Relaxed structures from a DFT study of an O vacancy in amorphous In-Ga-Zn oxide (In:Ga:Zn = 2:3:1)

They can include metastable forms and reference structures, such as a clean host or a free molecule. Learned potentials proposed many of the starting structures, and made any amorphous part.

A periodic cell (Ga36In24O101Zn12), relaxed in HSE06:
173
Lattice="12.983 0 0 0 12.983 0 0 0 12.983" pbc="T T T"
O 2.173 6.852 0.006
Ga 9.081 4.337 0.13
O 10.594 5.391 0.07
Ga 4.641 12.716 0.113
O 8.691 10.362 0.176
In 2.251 9.912 0.28
O 3.009 11.882 0.313
Ga 9.89 9.084 0.647
O 6.365 12.349 0.598
In 7.619 1.046 0.668
O 5.349 9.631 0.732
Ga 6.302 5.913 0.936
Ga 4.803 2.968 1.015
Zn 7.01 10.559 1.015
Zn 1.977 3.562 1.144
Ga 12.191 5.056 1.053
O 12.586 6.93 1.163
O 8.804 2.944 1.31
O 4.346 1.088 1.396
O 11.661 2.47 1.62
O 11.423 9.547 1.638
In 1.543 12.689 1.588
O 0.91 10.575 1.814
O 9.331 0.193 1.942
O 5.905 4.365 1.852
O 6.113 7.307 2.048
O 9.117 8.119 2.009
O 2.928 8.891 2.014
O 1.602 1.744 2.104
In 2.007 6.848 2.059
Ga 4.767 8.551 2.126
Ga 10.089 1.87 2.187
O 1.045 4.984 2.307
O 3.579 3.506 2.474
Ga 12.014 8.056 2.509
Zn 11.992 11.12 2.647
O 6.875 1.554 2.652
Ga 12.88 1.844 2.784
O 11.391 5.078 2.845
Ga 5.32 0.712 2.939
O 8.201 5.479 2.882
O 7.614 10.678 2.969
In 7.703 3.455 3.125
O 12.44 0.08 3.179
O 3.698 6.651 3.267
Ga 8.916 11.99 3.271
O 0.682 7.939 3.424
Ga 9.256 9.116 3.521
Ga 1.674 10.069 3.45
In 4.721 4.84 3.645
Zn 7.109 6.998 3.608
O 2.28 11.907 3.554
O 5.097 12.051 3.747
Ga 12.936 4.642 3.751
O 5.213 9.115 3.847
O 10.168 10.714 3.789
O 9.612 2.449 3.873
Zn 2.573 2.462 3.853
In 9.871 6.088 3.852
O 10.893 7.959 4.057
Ga 6.158 10.635 4.132
O 0.349 2.948 4.203
O 4.268 1.334 4.377
O 12.978 10.633 4.422
O 6.392 3.771 4.679
O 8.163 8.217 4.726
Ga 3.441 12.64 4.75
O 8.446 12.884 4.808
O 5.841 6.32 5.027
O 2.379 9.204 4.979
In 4.086 7.798 5.066
Ga 9.653 1.254 5.242
O 3.648 3.853 5.234
O 12.893 5.755 5.232
Ga 0.892 7.451 5.211
In 0.103 12.692 5.159
O 1.803 0.972 5.356
Zn 11.579 9.709 5.411
O 8.973 5.067 5.5
O 11.131 0.315 5.853
O 2.436 6.678 5.853
O 6.779 10.653 5.869
In 5.313 2.427 5.973
Ga 7.004 5.167 6.085
Ga 7.456 12.294 6.306
Ga 2.925 5.003 6.438
O 0.029 8.555 6.423
O 3.498 11.72 6.351
In 7.052 8.436 6.492
O 9.059 2.295 6.624
O 6.509 0.837 6.716
Ga 9.817 3.958 6.688
In 1.779 10.231 6.682
O 11.623 3.464 6.829
Ga 12.885 4.758 6.802
Ga 1.901 2.033 6.902
O 4.972 8.511 6.864
O 10.584 10.496 6.893
O 1.535 3.901 6.995
O 0.44 11.703 7.04
O 3.714 1.716 7.267
O 6.371 3.794 7.253
O 7.428 6.555 7.34
Ga 10.621 12.289 7.359
O 8.771 12.518 7.615
O 4.028 5.569 7.729
Ga 3.847 12.929 7.779
O 12.955 6.122 8.043
O 10.488 7.9 8.004
Ga 12.318 7.87 8.027
Zn 4.63 10.221 7.981
O 0.675 1.461 8.101
In 8.001 1.448 8.216
O 7.955 9.271 8.205
O 9.729 4.753 8.273
Zn 9.123 6.548 8.339
O 2.788 9.396 8.268
Ga 9.775 9.584 8.263
O 5.258 11.98 8.492
In 11.758 2.185 8.609
In 4.073 7.47 8.624
O 11.609 0.005 8.715
Ga 0.558 12.627 8.726
In 5.306 4.426 8.917
O 2.489 12.56 8.899
O 12.857 9.084 9.281
O 9.76 2.042 9.367
O 5.263 9.114 9.534
Ga 7.062 9.505 9.788
O 6.885 1.111 9.877
O 12.614 3.597 9.95
Zn 9.038 4.133 9.899
In 0.666 5.456 9.885
O 2.364 7.134 9.95
O 9.979 10.3 9.901
O 4.557 2.882 10.078
O 7.061 4.266 10.134
O 5.11 6.24 10.052
In 1.826 9.168 10.142
Ga 5.937 12.544 10.121
O 9.182 6.251 10.419
O 0.681 11.963 10.534
O 2.354 4.57 10.555
O 7.153 11.19 10.56
Zn 2.51 12.857 10.827
Zn 6.3 2.609 10.997
In 7.084 6.236 10.972
O 12.35 6.555 11.021
In 11.767 9.792 10.964
Ga 3.093 2.988 11.123
Ga 9.979 1.7 11.204
O 7.173 8.326 11.207
O 4.504 12.904 11.258
O 1.746 1.78 11.376
O 11.782 1.46 11.53
Ga 0.111 2.777 11.548
In 9.106 11.478 11.48
O 9.372 3.358 11.621
In 3.44 6.004 11.586
Ga 10.582 6.58 11.573
O 3.342 9.457 11.569
In 5.217 8.715 11.857
O 0.648 9.307 11.941
O 8.882 0.498 12.01
O 10.611 8.343 12.104
O 11.123 11.387 12.078
In 12.7 12.672 12.348
Zn 0.379 7.433 12.429
O 5.173 6.652 12.592
O 3.555 3.72 12.793
O 6.203 2.369 12.857
O 0.324 3.979 12.94
O 7.716 5.527 12.85

A periodic cell (Ga36In24O101Zn12), relaxed in r2SCAN:
173
Lattice="12.983 0 0 0 12.983 0 0 0 12.983" pbc="T T T"
O 2.861 11.68 0.034
Ga 8.92 4.378 0.111
O 0.008 4.065 0.214
In 2.056 9.748 0.22
Ga 4.803 12.148 0.16
O 5.336 10.012 0.525
Ga 9.89 8.964 0.579
O 6.586 12.358 0.568
In 7.688 1.09 0.83
Ga 6.218 6.265 0.813
Ga 4.981 3.319 0.897
O 0.188 12.7 0.876
Ga 11.94 5.381 0.985
Zn 7.208 10.608 1.002
Zn 1.836 3.489 1.074
O 12.619 7.115 1.128
O 4.197 0.479 1.376
O 8.919 3.03 1.391
O 11.235 9.787 1.582
In 2.146 12.955 1.558
O 5.821 4.777 1.785
O 3.095 8.83 1.793
O 9.397 0.268 1.986
In 2.114 6.869 1.971
O 6.309 7.645 1.967
O 9.212 8.002 1.996
Ga 4.907 8.847 1.974
O 0.721 9.989 1.966
Zn 12.176 11.466 2.026
O 1.536 1.863 2.192
Ga 10.341 1.954 2.185
O 1.548 4.902 2.385
Ga 12.327 8.493 2.405
O 4.207 2.908 2.513
O 6.795 1.714 2.707
Ga 12.67 1.699 2.651
O 11.56 5.105 2.764
Ga 5.062 1.143 2.882
O 7.819 10.65 2.899
O 3.718 6.585 3.276
Ga 9.112 12.005 3.305
O 12.361 0.002 3.379
In 7.821 3.41 3.396
O 0.819 7.79 3.424
Ga 9.398 9.119 3.449
O 2.492 11.804 3.37
O 8.416 5.398 3.471
Ga 1.661 10.117 3.544
Ga 0.182 4.628 3.575
In 4.622 4.741 3.599
Zn 7.209 6.93 3.552
O 5.215 9.337 3.736
O 5.382 12.236 3.748
O 9.693 2.459 3.886
In 10.228 6.238 3.974
O 11.128 8.176 3.954
Ga 6.35 10.737 4.048
O 10.231 10.7 3.965
O 0.145 2.897 4.075
Zn 2.198 2.349 4.164
O 3.993 1.212 4.469
Ga 3.744 12.335 4.626
O 8.339 8.134 4.671
O 6.221 3.817 4.818
O 0.302 10.705 4.771
O 8.51 12.893 4.806
In 4.165 7.856 4.924
O 2.478 9.175 4.93
O 5.813 6.419 4.951
O 3.377 3.815 5.104
O 0.522 5.58 5.131
Ga 1.079 7.428 5.213
Ga 9.698 1.259 5.267
Zn 11.569 9.848 5.283
In 0.017 12.794 5.343
O 1.519 1.2 5.67
O 10.837 5.247 5.701
O 6.913 10.626 5.799
In 5.149 2.3 5.961
O 11.108 0.425 6.101
O 2.611 6.835 6.151
In 7.096 8.392 6.336
O 0.047 8.506 6.335
O 3.456 11.681 6.31
Ga 7.508 12.289 6.303
O 8.921 2.467 6.417
Ga 2.798 5.012 6.368
Ga 6.276 5.181 6.365
O 6.453 0.787 6.607
Ga 12.645 4.777 6.572
In 1.61 10.213 6.599
Ga 10.039 3.897 6.663
O 5.028 8.534 6.772
O 10.641 10.574 6.919
O 11.751 3.239 7.069
Ga 1.816 2.137 7.22
O 7.315 6.466 7.246
O 0.441 11.78 7.212
O 1.504 4.012 7.257
O 3.666 1.717 7.421
O 6.267 3.501 7.42
O 4.402 5.38 7.356
Ga 10.586 12.328 7.555
O 8.733 12.655 7.661
Ga 3.82 12.878 7.768
O 12.78 6.079 7.902
Ga 12.23 7.829 7.868
O 10.4 7.862 7.858
Zn 4.576 10.193 7.86
In 7.825 1.692 8.057
O 9.339 4.644 8.11
O 7.96 9.176 8.089
O 2.751 9.333 8.128
Zn 9.072 6.5 8.176
Ga 9.767 9.565 8.163
In 4.03 7.38 8.356
O 5.302 11.925 8.366
O 0.833 1.488 8.612
In 11.779 2.105 8.819
Ga 0.696 12.596 8.851
O 11.636 12.953 8.938
In 5.07 4.156 9.027
O 2.614 12.34 9.007
O 12.755 9.022 9.163
O 9.65 2.062 9.326
O 5.23 9.06 9.431
In 0.64 5.374 9.642
O 2.31 7.021 9.718
Ga 7.066 9.422 9.652
O 6.805 1.123 9.78
Zn 8.892 4.098 9.834
O 9.945 10.278 9.811
O 4.94 6.121 9.931
In 1.721 9.038 9.956
Ga 6.025 12.459 9.993
O 12.435 3.684 10.069
O 6.891 4.182 10.175
O 4.382 2.679 10.317
O 9.089 6.216 10.263
O 7.223 11.106 10.4
O 2.276 4.504 10.54
O 0.747 11.745 10.551
In 6.971 6.212 10.827
O 12.296 6.429 10.903
In 11.718 9.796 10.867
Zn 2.868 11.816 10.879
Zn 6.253 2.455 11.053
O 7.108 8.282 11.108
Ga 9.765 1.72 11.158
Ga 2.873 2.922 11.288
O 3.203 9.645 11.342
O 4.72 12.406 11.293
Ga 10.504 6.568 11.379
In 9.071 11.472 11.409
In 3.358 6.037 11.476
O 11.588 1.598 11.585
O 9.211 3.397 11.602
Ga 12.841 2.996 11.713
In 5.133 8.909 11.658
O 0.56 9.213 11.818
O 1.428 1.977 11.888
In 12.618 12.804 11.924
O 8.77 0.487 12.007
O 10.646 8.293 12.013
O 11.097 11.434 11.974
Zn 0.276 7.339 12.279
O 5.033 6.908 12.505
O 7.591 5.614 12.782
O 2.111 6.962 12.847
O 6.261 2.444 12.932
O 3.471 3.845 12.885
O 8.671 10.153 12.942
O 10.393 5.525 12.973

A periodic cell (Ga36In24O101Zn12), relaxed in HSE06:
173
Lattice="12.983 0 0 0 12.983 0 0 0 12.983" pbc="T T T"
O 2.885 11.687 0.048
Ga 8.912 4.373 0.113
O 12.97 4.044 0.223
In 2.058 9.778 0.223
Ga 4.803 12.177 0.154
O 5.356 9.988 0.517
Ga 9.902 8.999 0.583
O 6.579 12.363 0.558
In 7.683 1.082 0.823
Ga 6.201 6.252 0.814
O 0.225 12.661 0.848
Ga 4.979 3.299 0.902
Ga 11.93 5.366 0.985
Zn 7.208 10.611 0.99
Zn 1.834 3.497 1.07
O 12.582 7.102 1.123
O 4.197 0.487 1.387
O 8.918 3.031 1.395
O 11.267 9.78 1.588
In 2.154 12.964 1.561
O 3.115 8.785 1.715
O 5.81 4.764 1.779
O 9.379 0.266 2.002
In 2.128 6.863 1.966
O 6.297 7.614 1.977
O 9.183 8.045 1.969
Ga 4.912 8.829 1.958
O 0.752 9.981 1.976
Zn 12.21 11.46 2.021
O 1.529 1.861 2.177
Ga 10.327 1.943 2.203
O 1.54 4.909 2.38
Ga 12.32 8.466 2.407
O 4.208 2.908 2.523
O 6.793 1.72 2.686
Ga 12.675 1.705 2.667
O 11.56 5.082 2.762
Ga 5.067 1.145 2.891
O 7.781 10.668 2.897
O 3.724 6.579 3.262
Ga 9.085 11.989 3.306
In 7.816 3.41 3.384
O 0.81 7.768 3.408
O 2.477 11.837 3.385
O 12.4 12.98 3.372
O 8.428 5.395 3.483
Ga 9.377 9.089 3.454
Ga 0.187 4.625 3.573
In 4.631 4.74 3.6
Zn 7.203 6.916 3.567
Ga 1.643 10.159 3.564
O 5.192 9.33 3.72
O 5.364 12.236 3.759
O 9.666 2.454 3.899
O 11.098 8.132 3.942
In 10.249 6.182 3.993
Ga 6.321 10.73 4.045
O 10.195 10.672 3.959
O 0.168 2.901 4.076
Zn 2.221 2.359 4.158
O 4.024 1.226 4.487
Ga 3.736 12.357 4.638
O 8.283 8.162 4.672
O 6.238 3.803 4.795
O 0.278 10.705 4.778
O 8.514 12.886 4.81
O 5.776 6.39 4.942
In 4.144 7.854 4.91
O 2.468 9.196 4.917
O 3.4 3.836 5.11
O 0.461 5.588 5.127
Ga 1.047 7.413 5.194
Ga 9.692 1.253 5.274
Zn 11.544 9.852 5.274
In 0.031 12.795 5.337
O 1.53 1.191 5.652
O 10.822 5.224 5.728
O 6.886 10.64 5.798
In 5.179 2.31 5.973
O 11.112 0.401 6.069
O 2.59 6.829 6.082
In 7.082 8.418 6.349
O 0.045 8.495 6.336
O 3.462 11.684 6.312
Ga 7.505 12.292 6.295
Ga 2.809 5.025 6.371
Ga 6.275 5.202 6.351
O 8.951 2.438 6.465
O 6.493 0.812 6.63
Ga 12.657 4.766 6.591
In 1.6 10.192 6.597
Ga 10.042 3.884 6.705
O 5.016 8.529 6.759
O 10.648 10.559 6.929
O 11.754 3.242 7.101
Ga 1.829 2.136 7.195
O 1.505 4.004 7.212
O 7.324 6.487 7.21
O 0.463 11.776 7.201
O 3.673 1.711 7.399
O 6.218 3.572 7.39
O 4.355 5.439 7.398
Ga 10.611 12.318 7.535
O 8.753 12.622 7.649
Zn 4.56 10.205 7.841
Ga 3.821 12.882 7.762
O 12.799 6.072 7.922
Ga 12.238 7.821 7.874
O 10.41 7.859 7.876
In 7.892 1.616 8.094
O 9.33 4.646 8.131
O 7.96 9.177 8.096
O 2.737 9.336 8.128
Zn 9.066 6.502 8.174
Ga 9.768 9.558 8.171
In 4.044 7.406 8.381
O 5.301 11.936 8.366
O 0.844 1.487 8.583
In 11.803 2.099 8.831
Ga 0.715 12.601 8.837
O 11.654 12.959 8.908
In 5.081 4.207 9.023
O 2.623 12.348 9
O 12.766 9.002 9.179
O 9.675 2.048 9.345
O 5.223 9.08 9.425
In 0.616 5.382 9.68
O 2.329 7.043 9.73
Ga 7.054 9.437 9.65
O 6.813 1.124 9.785
O 9.955 10.269 9.813
Zn 8.882 4.107 9.853
O 4.957 6.149 9.947
In 1.729 9.041 9.963
Ga 6.025 12.463 9.99
O 12.449 3.669 10.082
O 6.887 4.206 10.177
O 4.379 2.734 10.292
O 9.081 6.228 10.28
O 7.238 11.121 10.383
O 0.767 11.777 10.547
O 2.265 4.535 10.551
In 6.974 6.224 10.847
O 12.283 6.431 10.925
In 11.716 9.769 10.867
Zn 2.874 11.838 10.875
Zn 6.235 2.478 11.04
O 7.081 8.292 11.098
Ga 9.784 1.72 11.176
Ga 2.88 2.953 11.28
O 3.203 9.645 11.347
O 4.724 12.425 11.289
Ga 10.493 6.574 11.4
In 9.085 11.474 11.397
In 3.356 6.059 11.467
O 11.605 1.581 11.592
O 9.211 3.388 11.611
Ga 12.855 2.978 11.722
In 5.122 8.905 11.663
O 0.574 9.22 11.821
O 1.449 1.992 11.869
O 11.111 11.419 11.944
In 12.617 12.783 11.92
O 8.794 0.478 12.014
O 10.638 8.301 12.018
Zn 0.279 7.349 12.296
O 5.026 6.91 12.506
O 7.578 5.604 12.787
O 6.253 2.427 12.925
O 3.477 3.824 12.889
O 2.089 6.888 12.853
O 8.694 10.194 12.944
O 10.381 5.516 12.977
